Relaxed structures from a DFT study of the fcc Cu(111) / about 10 Å of melt-quenched W2C / fcc Cu(111) junction

They can include metastable forms and reference structures, such as a clean host or a free molecule. Learned potentials proposed many of the starting structures, and made any amorphous part.

One of the parted halves (C20Cu98W40), relaxed in r2SCAN with the first 28 atoms held:
158
Lattice="8.7585 0 0 2.1896 8.8493 0 0 0 42" pbc="T T F"
Cu 2.92 0 6.5
Cu 7.299 0 6.5
Cu 0.73 1.264 6.5
Cu 5.109 1.264 6.5
Cu 2.92 2.528 6.5
Cu 7.299 2.528 6.5
Cu 5.109 3.793 6.5
Cu 9.488 3.793 6.5
Cu 2.92 5.057 6.5
Cu 7.299 5.057 6.5
Cu 5.109 6.321 6.5
Cu 9.488 6.321 6.5
Cu 2.92 7.585 6.5
Cu 7.299 7.585 6.5
Cu 1.46 0 8.564
Cu 5.839 0 8.564
Cu 3.649 1.264 8.564
Cu 8.029 1.264 8.564
Cu 1.46 2.528 8.564
Cu 5.839 2.528 8.564
Cu 3.649 3.793 8.564
Cu 8.029 3.793 8.564
Cu 1.46 5.057 8.564
Cu 5.839 5.057 8.564
Cu 3.649 6.321 8.564
Cu 8.029 6.321 8.564
Cu 5.839 7.585 8.564
Cu 10.218 7.585 8.564
Cu 4.389 0.006 10.624
Cu 8.759 0.011 10.642
Cu 2.184 1.267 10.615
Cu 6.574 1.281 10.635
Cu 4.369 2.522 10.596
Cu 8.767 2.542 10.635
Cu 2.176 3.797 10.63
Cu 6.576 3.804 10.618
Cu 4.363 5.056 10.6
Cu 8.768 5.062 10.64
Cu 2.182 6.332 10.636
Cu 6.581 6.327 10.614
Cu 4.38 7.587 10.612
Cu 8.765 7.593 10.625
Cu 5.094 3.762 12.612
Cu 5.101 6.286 12.626
Cu 7.284 0.024 12.7
Cu 0.743 1.287 12.711
Cu 5.112 1.29 12.687
Cu 2.909 2.527 12.667
Cu 7.328 2.58 12.707
Cu 2.901 5.044 12.693
Cu 7.331 5.067 12.697
Cu 9.472 6.331 12.723
Cu 2.93 7.577 12.7
Cu 7.29 7.594 12.69
Cu 5.107 8.843 12.664
Cu 9.486 3.814 12.774
Cu 5.839 4.959 14.599
Cu 3.623 1.258 14.724
Cu 8.013 1.391 14.746
Cu 3.721 3.759 14.729
Cu 5.739 7.488 14.693
Cu 10.166 7.567 14.726
Cu 1.519 0.03 14.769
Cu 5.741 0.062 14.775
Cu 1.548 2.628 14.814
Cu 5.933 2.566 14.767
Cu 3.686 6.225 14.773
Cu 7.959 6.379 14.833
Cu 1.507 5.144 14.865
Cu 8.075 3.896 15.052
C 8.664 0.039 15.969
C 7.548 7.236 16.76
W 4.604 2.391 16.928
C 9.321 3.621 16.945
W 6.064 5.744 16.959
W 3.103 7.375 17.021
W 6.053 8.682 16.957
W 0.795 1.503 17.09
W 2.691 4.138 17.112
W 9.108 8.708 17.16
W 8.93 5.673 17.252
W 7.189 3.181 17.559
C 4.08 5.561 17.909
C 2.013 0.065 18.064
C 10.151 7.259 18.18
C 7.732 1.36 18.486
W 5.031 7.137 19.019
W 2.897 1.857 19.083
W 5.452 0.978 19.211
W 9.626 3.534 19.206
W 4.838 4.066 19.239
W 2.478 5.899 19.336
W 0.307 0.094 19.489
W 7.405 5.174 19.579
W 8.752 7.357 19.736
W 7.297 2.473 20.321
C 9.463 5.355 20.338
C 5.75 5.799 20.498
C 7.37 8.57 20.87
W 3.039 0.09 21.112
W 2.78 3.874 21.284
W 0.924 1.699 21.506
W 4.101 6.483 21.511
W 4.76 2.109 21.596
W 7.042 0.123 21.885
W 8.676 4.308 21.976
W 5.921 4.418 22.048
W 10.262 6.43 21.993
W 7.098 6.891 22.157
C 5.261 7.857 22.852
C 3.397 3.057 23.216
C 5.5 1.225 23.263
W 7.412 2.224 23.32
W 3.136 8.414 23.354
C 9.815 5.084 23.658
W 3.352 0.957 23.764
W 3.364 5.15 23.842
W 1.38 2.964 23.925
C 9.94 8.803 23.949
C 5.52 4.982 24.054
C 7.694 6.892 24.297
W 7.621 4.845 24.437
W 5.137 3.005 24.469
W 5.454 6.942 24.673
W 7.988 8.763 24.747
W 10.025 6.782 24.802
C 1.684 1.046 24.939
C 3.36 6.933 25.129
C 8.118 2.991 25.23
W 8.558 1.099 25.526
Cu 4.383 1.183 26.555
Cu 2.15 2.387 26.592
Cu 4.366 8.736 26.569
Cu 2.055 4.966 26.739
Cu 6.502 2.444 26.769
Cu 4.209 3.698 26.797
Cu 6.392 4.976 26.851
Cu 4.203 6.232 26.885
Cu 8.642 6.213 26.944
Cu 8.724 3.642 26.996
Cu 6.516 7.552 26.954
Cu 2.157 7.587 27.207
Cu 8.817 8.829 27.177
Cu 9.011 1.177 27.911
Cu 2.652 1.109 28.767
Cu 4.908 2.368 28.766
Cu 2.668 3.599 28.751
Cu 7.125 3.647 28.937
Cu 4.918 4.881 28.867
Cu 7.104 6.194 28.94
Cu 4.893 7.457 28.869
Cu 9.321 4.948 28.969
Cu 2.747 6.076 29.029
Cu 7.09 8.758 28.975
Cu 9.305 7.43 29.146
Cu 7.085 1.173 29.316
Cu 2.77 8.505 29.593
Cu 9.322 2.588 29.664

One of the parted halves (Cu42), relaxed in r2SCAN with the first 28 atoms held:
42
Lattice="8.7585 0 0 2.1896 8.8493 0 0 0 42" pbc="T T F"
Cu 1.862 0.388 33.138
Cu 6.241 0.388 33.138
Cu 4.051 1.652 33.138
Cu 8.431 1.652 33.138
Cu 1.862 2.916 33.138
Cu 6.241 2.916 33.138
Cu 4.051 4.181 33.138
Cu 8.431 4.181 33.138
Cu 1.862 5.445 33.138
Cu 6.241 5.445 33.138
Cu 4.051 6.709 33.138
Cu 8.431 6.709 33.138
Cu 6.241 7.973 33.138
Cu 10.62 7.973 33.138
Cu 0.402 0.388 35.202
Cu 4.781 0.388 35.202
Cu 2.592 1.652 35.202
Cu 6.971 1.652 35.202
Cu 4.781 2.916 35.202
Cu 9.16 2.916 35.202
Cu 2.592 4.181 35.202
Cu 6.971 4.181 35.202
Cu 4.781 5.445 35.202
Cu 9.16 5.445 35.202
Cu 2.592 6.709 35.202
Cu 6.971 6.709 35.202
Cu 4.781 7.973 35.202
Cu 9.16 7.973 35.202
Cu 3.327 0.377 31.104
Cu 7.706 0.376 31.103
Cu 1.137 1.64 31.104
Cu 5.516 1.64 31.104
Cu 3.327 2.905 31.104
Cu 7.705 2.905 31.103
Cu 1.137 4.168 31.104
Cu 5.516 4.169 31.103
Cu 3.326 5.433 31.104
Cu 7.705 5.433 31.103
Cu 5.516 6.697 31.104
Cu 9.895 6.697 31.104
Cu 3.327 7.961 31.104
Cu 7.706 7.962 31.104

One of the parted halves (Cu42), relaxed in r2SCAN with the first 28 atoms held:
42
Lattice="8.7585 0 0 2.1896 8.8493 0 0 0 42" pbc="T T F"
Cu 2.92 0 6.5
Cu 7.299 0 6.5
Cu 0.73 1.264 6.5
Cu 5.109 1.264 6.5
Cu 2.92 2.528 6.5
Cu 7.299 2.528 6.5
Cu 5.109 3.793 6.5
Cu 9.488 3.793 6.5
Cu 2.92 5.057 6.5
Cu 7.299 5.057 6.5
Cu 5.109 6.321 6.5
Cu 9.488 6.321 6.5
Cu 2.92 7.585 6.5
Cu 7.299 7.585 6.5
Cu 1.46 0 8.564
Cu 5.839 0 8.564
Cu 3.649 1.264 8.564
Cu 8.029 1.264 8.564
Cu 1.46 2.528 8.564
Cu 5.839 2.528 8.564
Cu 3.649 3.793 8.564
Cu 8.029 3.793 8.564
Cu 1.46 5.057 8.564
Cu 5.839 5.057 8.564
Cu 3.649 6.321 8.564
Cu 8.029 6.321 8.564
Cu 5.839 7.585 8.564
Cu 10.218 7.585 8.564
Cu 4.374 0.012 10.598
Cu 8.754 0.012 10.598
Cu 2.185 1.277 10.599
Cu 6.564 1.276 10.598
Cu 4.374 2.541 10.598
Cu 8.754 2.54 10.598
Cu 2.184 3.805 10.598
Cu 6.564 3.804 10.598
Cu 4.375 5.069 10.599
Cu 8.753 5.069 10.598
Cu 2.184 6.333 10.598
Cu 6.564 6.333 10.598
Cu 4.374 7.597 10.599
Cu 8.753 7.597 10.597

One of the parted halves (C20Cu98W40), relaxed in r2SCAN with the first 28 atoms held:
158
Lattice="8.7585 0 0 2.1896 8.8493 0 0 0 42" pbc="T T F"
Cu 3.944 0.7 32.93
Cu 8.323 0.7 32.93
Cu 1.754 1.964 32.93
Cu 6.134 1.964 32.93
Cu 3.944 3.228 32.93
Cu 8.323 3.228 32.93
Cu 1.754 4.492 32.93
Cu 6.134 4.492 32.93
Cu 3.944 5.757 32.93
Cu 8.323 5.757 32.93
Cu 1.754 7.021 32.93
Cu 6.134 7.021 32.93
Cu 3.944 8.285 32.93
Cu 8.323 8.285 32.93
Cu 2.484 0.7 34.995
Cu 6.863 0.7 34.995
Cu 4.674 1.964 34.995
Cu 9.053 1.964 34.995
Cu 2.484 3.228 34.995
Cu 6.863 3.228 34.995
Cu 4.674 4.492 34.995
Cu 9.053 4.492 34.995
Cu 2.484 5.757 34.995
Cu 6.863 5.757 34.995
Cu 4.674 7.021 34.995
Cu 9.053 7.021 34.995
Cu 2.484 8.285 34.995
Cu 6.863 8.285 34.995
Cu 0.79 1.34 12.387
Cu 3.058 2.534 12.451
Cu 9.586 3.946 12.599
Cu 3.015 5.123 12.565
Cu 2.98 7.602 12.551
Cu 3.067 0.053 12.694
Cu 5.298 3.895 12.715
Cu 7.432 2.655 12.771
Cu 5.251 6.399 12.765
Cu 7.433 0.069 12.892
Cu 7.423 5.206 12.862
Cu 5.287 1.403 13.049
Cu 9.62 6.374 13.002
Cu 7.449 7.677 13.004
Cu 1.34 0.105 14.396
Cu 1.484 2.567 14.39
Cu 3.66 3.738 14.412
Cu 3.65 6.372 14.636
Cu 3.631 1.309 14.826
Cu 7.968 1.48 14.843
Cu 8.146 3.912 14.791
Cu 5.918 5.091 14.926
Cu 5.85 7.705 14.91
Cu 10.283 7.627 14.969
Cu 5.978 0.072 15.058
Cu 1.618 5.058 15.103
Cu 8.111 6.342 15.149
Cu 5.77 2.627 15.397
C 0.845 1.36 15.986
C 4.619 6.681 16.322
W 3.903 4.58 16.723
W 2.162 0.039 16.837
W 1.352 3.127 16.943
C 8.353 7.993 16.896
W 4.697 0.798 17.189
W 7.212 4.001 17.222
W 7.87 0.647 17.337
W 6.49 6.5 17.271
W 9.729 6.391 17.397
C 5.216 2.893 17.507
C 2.432 8.022 17.962
C 9.126 4.476 18.194
W 3.879 6.65 18.3
W 3.28 2.535 18.627
C 5.629 8.244 18.612
W 5.332 4.446 19.03
W 7.916 8.034 18.983
W 6.336 1.971 19.359
W 8.872 2.686 19.372
W 1.464 0.376 19.48
W 2.19 4.794 19.553
W 8.025 5.425 19.696
W 10.298 7.405 19.867
C 3.968 5.639 20.225
W 4.046 0.756 20.369
W 5.685 6.888 20.4
C 6.423 0.372 20.636
C 6.34 4.843 20.846
C 3.031 8.107 21.099
W 4.395 3.678 21.418
W 1.773 2.551 21.462
W 7.579 3.37 21.74
W 8.247 0.689 21.874
W 8.246 7.684 21.915
W 9.561 5.289 22.033
W 3.233 6.198 22.063
C 3.581 1.752 22.222
C 6.179 7.688 22.267
W 2.229 0.018 22.39
W 5.621 1.513 22.454
W 6.574 5.627 22.793
C 10.075 7.18 22.825
C 9.613 3.485 23.041
C 4.458 4.876 23.173
C 7.437 2.195 23.517
W 2.581 4.228 24.082
W 0.843 1.714 24.235
W 5.579 3.475 24.193
W 2.506 7.946 24.306
W 6.603 8.046 24.263
W 3.551 1.709 24.433
W 8.19 4.028 24.508
W 8.939 6.53 24.525
W 6.812 0.572 24.592
C 4.515 8.647 24.574
W 4.577 6.303 24.703
C 6.83 5.946 25.022
C 2.456 5.967 25.233
Cu 3.97 3.287 26.526
Cu 6.127 2.014 26.611
Cu 1.606 4.508 26.553
Cu 6.101 4.52 26.574
Cu 4.045 8.367 26.618
Cu 8.402 0.664 26.657
Cu 1.865 2.034 26.685
Cu 4.071 0.675 26.756
Cu 8.354 3.063 26.823
Cu 6.109 6.975 26.809
Cu 10.434 7.046 26.774
Cu 8.296 8.212 26.771
Cu 8.24 5.643 26.857
Cu 3.785 5.717 26.968
Cu 6.88 0.728 28.736
Cu 2.518 3.276 28.728
Cu 2.512 0.717 28.763
Cu 9.109 1.925 28.829
Cu 4.684 2 28.762
Cu 6.857 3.244 28.771
Cu 9.054 4.449 28.828
Cu 4.7 4.483 28.81
Cu 9.029 7.013 28.836
Cu 4.662 7.05 28.824
Cu 2.511 8.282 28.772
Cu 6.865 8.288 28.838
Cu 2.409 5.75 28.895
Cu 6.844 5.751 28.868
Cu 3.219 1.964 30.842
Cu 7.603 1.962 30.849
Cu 9.786 8.293 30.846
Cu 1.036 0.683 30.871
Cu 5.415 0.705 30.852
Cu 1.047 3.219 30.867
Cu 5.413 3.221 30.867
Cu 3.22 4.481 30.877
Cu 7.591 4.481 30.881
Cu 9.759 5.747 30.907
Cu 5.39 5.755 30.887
Cu 3.209 7.018 30.882
Cu 7.589 7.025 30.896
Cu 5.4 8.289 30.881
